Relaxed structures: Sr0.5Pb0.5TiO3/PbTiO3 on Sr0.5Pb0.5TiO3(001)

Each layer is strained to the substrate's lattice, and an alloy is one ordered cell. In a superlattice, the layers' middles were held while the interfaces relaxed.

Bulk Sr0.5Pb0.5TiO3, strained in its (001) plane, started from a⁻a⁻c⁻ tilts (Sr0.5Pb0.5TiO3), relaxed in r2SCAN:
{"group": "P2/c", "cell": {"a": 5.544, "b": 5.544, "c": 7.844, "beta": 90.06}, "sites": [["O", "2e", 0, 0.0176, 0.25], ["O", "2f", 0.5, 0.4824, 0.25], ["O", "4g", 0.2393, 0.2607, 0.5087], ["O", "4g", 0.2552, 0.2448, 0.9911], ["Pb", "2f", 0.5, 0, 0.75], ["Sr", "2e", 0, 0.4998, 0.25], ["Ti", "2a", 0, 0, 0], ["Ti", "2b", 0.5, 0.5, 0]]}

Bulk PbTiO3, strained in its (001) plane, started from a⁻a⁻c⁺ tilts (PbTiO3), relaxed in r2SCAN:
{"group": "Pnma", "cell": {"a": 5.544, "b": 7.889, "c": 5.544}, "sites": [["O", "4c", 0.0001, 0.75, 0.9803], ["O", "8d", 0.2494, 0.0099, 0.7494], ["Pb", "4c", 0.0003, 0.75, 0.4999], ["Ti", "4a", 0, 0, 0]]}

A superlattice of the two layers (72 O, 17 Pb, 7 Sr and 24 Ti atoms), relaxed in r2SCAN:
120
Lattice="5.544 0 0 0 5.544 0 0 -0.0166 47.2081" pbc="T T T"
O 4.203 1.471 0.014
O 4.118 4.252 0.014
Ti 5.531 5.419 -0.003
O 0.056 0.094 1.972
Pb 5.498 2.543 1.976
O 2.752 2.861 1.975
Pb 2.73 5.323 1.973
O 4.201 1.471 3.925
Ti 2.759 2.66 3.947
O 4.139 4.235 3.928
O 1.384 1.444 3.982
O 1.408 4.224 3.975
Ti 5.531 5.431 3.953
O 5.521 0.06 5.926
Pb 5.522 2.618 5.93
O 2.815 2.835 5.927
Pb 2.748 5.389 5.929
O 4.069 1.291 7.926
O 1.297 1.469 7.875
Ti 2.772 2.766 7.901
O 4.247 4.063 7.926
O 1.475 4.241 7.875
Ti 0 5.538 7.901
Pb 0.003 2.764 9.876
O 2.734 2.764 9.876
O 0.038 5.536 9.876
Pb 2.769 5.536 9.876
O 4.247 1.466 11.826
O 4.069 4.238 11.826
O 1.475 1.288 11.876
Ti 2.772 2.763 11.851
O 1.297 4.06 11.876
Ti 0 5.535 11.851
O 2.81 2.761 13.826
Pb 5.541 2.761 13.826
Pb 2.775 5.533 13.826
O 5.506 5.533 13.826
O 4.068 1.349 15.808
O 1.281 1.457 15.785
Ti 2.85 2.724 15.8
O 4.132 4.149 15.828
O 1.377 4.2 15.767
Ti 0.077 5.496 15.798
O 5.485 0.044 17.78
Pb 0.194 2.627 17.781
O 2.664 2.803 17.782
Pb 2.963 5.42 17.779
O 1.293 1.441 19.786
O 4.065 1.352 19.763
Ti 2.875 2.722 19.761
O 1.376 4.205 19.806
O 4.105 4.177 19.751
Ti 0.079 5.476 19.767
O 5.49 0.052 21.722
Pb 0.174 2.638 21.723
O 2.707 2.763 21.723
Sr 2.841 5.487 21.72
O 4.038 1.319 23.716
O 1.287 1.454 23.66
Ti 2.868 2.72 23.688
O 1.421 4.246 23.656
O 4.135 4.153 23.71
Ti 0.059 5.461 23.682
O 0.034 0.054 25.649
Pb 0.155 2.611 25.647
O 2.642 2.772 25.646
Sr 2.827 5.472 25.647
O 4.044 1.319 27.564
Ti 2.858 2.715 27.612
O 4.144 4.147 27.566
Ti 0.044 5.46 27.612
O 1.293 1.454 27.658
O 1.423 4.244 27.664
O 5.444 0.031 29.569
Pb 0.099 2.676 29.57
O 2.808 2.758 29.568
Sr 2.803 5.504 29.574
O 1.4 1.355 31.442
O 1.403 4.158 31.447
Ti 2.772 2.755 31.527
Ti 0 5.527 31.527
O 4.141 1.353 31.607
O 4.144 4.155 31.613
O 2.657 2.752 33.487
Pb 5.539 2.755 33.487
O 0.116 5.531 33.487
Sr 2.771 5.527 33.487
O 4.141 1.353 35.367
Ti 2.772 2.755 35.448
O 4.144 4.155 35.362
Ti 0 5.527 35.448
O 1.4 1.355 35.533
O 1.403 4.158 35.528
Pb 0.005 2.756 37.408
O 2.887 2.759 37.408
Sr 2.773 5.528 37.408
O 5.428 5.523 37.408
O 1.374 1.42 39.286
O 1.429 4.224 39.296
O 4.126 1.374 39.437
Ti 2.77 2.69 39.369
O 4.153 4.183 39.434
Ti 5.538 5.437 39.359
O 0.092 0.079 41.326
Pb 5.533 2.569 41.325
O 2.689 2.775 41.323
Sr 2.765 5.457 41.323
O 4.167 1.42 43.229
O 4.122 4.224 43.229
O 1.415 1.39 43.341
Ti 2.76 2.678 43.282
O 1.412 4.203 43.328
Ti 5.542 5.402 43.281
O 5.48 0.076 45.243
Pb 5.512 2.556 45.246
O 2.851 2.787 45.245
Sr 2.764 5.446 45.243
O 1.416 1.398 47.139
Ti 2.76 2.657 47.192
O 1.402 4.197 47.161
